Relaxed surfaces of Ta3N12Si6In (P-62m)

Miller indices refer to the conventional cell with roughly a = 5.1 Å, c = 11.4 Å. A slab's termination, or an adsorbate's site, needn't be the most stable one. Unless it was free, the lattice is the bulk crystal's, which may come from another functional.

A (0001) slab (2 In, 24 N, 12 Si and 6 Ta atoms), relaxed in r2SCAN+rVV10:
44
Lattice="5.0978 0 0 0 8.8296 0 0 0 27.0127" pbc="T T F"
In 5.091 0 7.869
N 3.417 0 9.997
N 0.834 1.443 9.977
N 3.404 2.934 9.997
N 0.853 4.415 9.98
N 3.404 5.895 9.997
N 0.834 7.386 9.977
Si 1.705 2.956 10.512
Si 4.255 4.415 10.514
Si 1.705 5.873 10.512
Si 1.706 0 10.58
Si 4.237 1.495 10.584
Si 4.237 7.335 10.584
N 1.693 2.925 12.216
N 4.253 4.415 12.221
N 1.693 5.904 12.216
N 1.699 0 12.259
N 4.252 1.458 12.264
N 4.252 7.372 12.264
Ta 0 0 13.545
Ta 2.549 1.472 13.516
Ta 0 2.943 13.496
Ta 2.549 4.415 13.468
Ta 0 5.886 13.496
Ta 2.549 7.358 13.516
N 1.703 2.957 14.749
N 1.703 5.873 14.749
N 1.704 0 14.791
N 4.242 1.489 14.797
N 4.248 4.415 14.754
N 4.242 7.34 14.797
Si 1.688 2.92 16.429
Si 4.255 4.415 16.432
Si 1.688 5.91 16.429
Si 1.707 0 16.498
Si 4.254 1.459 16.501
Si 4.254 7.371 16.501
N 3.402 0 17.032
N 0.855 1.481 17.016
N 3.383 2.972 17.036
N 0.868 4.415 17.016
N 3.383 5.858 17.036
N 0.855 7.349 17.016
In 2.542 4.415 19.143
